Relaxed point defects in CdDy5 (Cmmm)

Each is one defect in a periodic cell, named by the atoms that it adds and removes. Nearby atoms may have rearranged, and its site needn't be the most stable one. Unless it was free, the lattice is the bulk crystal's, which may come from another functional.

One Dy vacancy (Cd8Dy39), relaxed in r2SCAN:
47
Lattice="-9.6392 0 0 4.8196 0 9.618 0 15.0839 0" pbc="T T T"
Dy -4.788 5.114 -0.001
Dy -0.031 5.114 -0.001
Dy -4.788 9.97 -0.001
Dy -0.031 9.97 -0.001
Dy -7.229 2.098 0.17
Dy -7.229 12.986 0.17
Dy -2.41 0 2.404
Dy -4.624 2.572 2.404
Dy -0.195 2.572 2.404
Dy -7.229 4.688 2.404
Dy -2.41 5.371 2.404
Dy -5.284 7.542 2.404
Dy 0.464 7.542 2.404
Dy -2.41 9.713 2.404
Dy -7.229 10.396 2.404
Dy -4.624 12.512 2.404
Dy -0.195 12.512 2.404
Dy -7.229 2.098 4.639
Dy -7.229 12.986 4.639
Cd -4.708 0 4.829
Cd -0.112 0 4.829
Dy -2.41 2.547 4.81
Dy -4.788 5.114 4.81
Dy -0.031 5.114 4.81
Dy -4.788 9.97 4.81
Dy -0.031 9.97 4.81
Dy -2.41 12.537 4.81
Cd -2.41 7.542 4.89
Cd 2.41 7.542 4.932
Dy -2.41 0 7.045
Dy 2.41 4.95 7.113
Dy 2.41 10.134 7.113
Dy -4.82 2.511 7.213
Dy 0 2.511 7.213
Dy -4.82 7.542 7.213
Dy 0 7.542 7.213
Dy -4.82 12.573 7.213
Dy 0 12.573 7.213
Dy -2.41 4.95 7.314
Dy -2.41 10.134 7.314
Dy 2.41 0 7.382
Cd -2.41 7.542 9.495
Cd 2.41 7.542 9.537
Cd 0.112 0 9.598
Cd 4.708 0 9.598
Dy 2.41 2.547 9.616
Dy 2.41 12.537 9.616

One Cd vacancy (Cd7Dy40), relaxed in r2SCAN:
47
Lattice="-9.6392 0 0 4.8196 0 9.618 0 15.0839 0" pbc="T T T"
Cd -4.82 0 0
Dy -7.256 2.562 0
Dy -2.384 2.562 0
Dy -4.82 5.03 0
Dy 0 5.255 0
Cd -7.207 7.542 0
Cd -2.432 7.542 0
Dy 0 9.829 0
Dy -4.82 10.054 0
Dy -7.256 12.522 0
Dy -2.384 12.522 0
Dy -7.724 0 2.2
Dy -1.915 0 2.2
Dy -4.82 2.226 2.393
Dy 0 2.881 2.435
Dy -7.135 5.024 2.421
Dy -2.504 5.024 2.421
Dy -4.82 7.542 2.363
Dy -7.135 10.06 2.421
Dy -2.504 10.06 2.421
Dy 0 12.203 2.435
Dy -4.82 12.858 2.393
Dy 0 7.542 2.507
Cd -4.82 0 4.777
Cd 0 0 4.841
Dy -2.41 2.336 4.809
Dy 2.41 2.336 4.809
Dy -4.82 5.096 4.774
Dy 0 5.096 4.844
Cd -2.41 7.542 4.809
Cd 2.41 7.542 4.809
Dy -4.82 9.988 4.774
Dy 0 9.988 4.844
Dy -2.41 12.748 4.809
Dy 2.41 12.748 4.809
Dy -4.82 7.542 7.111
Dy 0 2.226 7.225
Dy -4.82 2.881 7.183
Dy -2.315 5.024 7.197
Dy 2.315 5.024 7.197
Dy -2.315 10.06 7.197
Dy 2.315 10.06 7.197
Dy -4.82 12.203 7.183
Dy 0 12.858 7.225
Dy 0 7.542 7.255
Dy -2.905 0 7.418
Dy 2.905 0 7.418
